Relaxed structures from a DFT study of a free-standing (01-11) film of 6 cation layers cut from hexagonal (P-3m1) La2O3; indexed on a 3.9 × 3.9 × 6.1 Å cell, bare

They can include metastable forms, forms that only their symmetry keeps from distorting, and reference structures, such as a clean host or a free molecule. Many lattices were held, and may come from another functional. Learned potentials proposed many of the starting structures, and made any amorphous part.

A film (12 La and 18 O atoms), relaxed in r2SCAN+rVV10:
30
Lattice="3.9274 0 0 1.9637 6.9654 0 0 0 30.5" pbc="T T F"
O 3.951 6.938 6.984
La 3.951 1.078 7.589
O 1.984 3.109 8.01
La 3.95 4.873 8.135
O 1.987 5.992 8.785
O 3.949 1.604 9.867
La 1.985 2.767 10.498
O 3.951 4.656 10.669
La 1.986 6.478 11.068
O 1.986 0.628 11.755
O 1.987 3.381 12.812
La 3.95 4.48 13.517
O 1.986 6.323 13.824
La 1.987 1.225 14.028
O 3.951 2.367 14.681
O 3.95 4.969 15.819
La 1.986 6.11 16.472
O 1.988 1.012 16.677
La 3.951 2.855 16.983
O 1.987 3.955 17.688
O 1.988 6.707 18.746
La 1.987 0.857 19.432
O 3.951 2.68 19.831
La 1.988 4.569 20.003
O 3.952 5.731 20.633
O 1.987 1.344 21.715
La 3.951 2.463 22.365
O 1.99 4.227 22.49
La 3.951 6.257 22.911
O 3.951 0.398 23.516
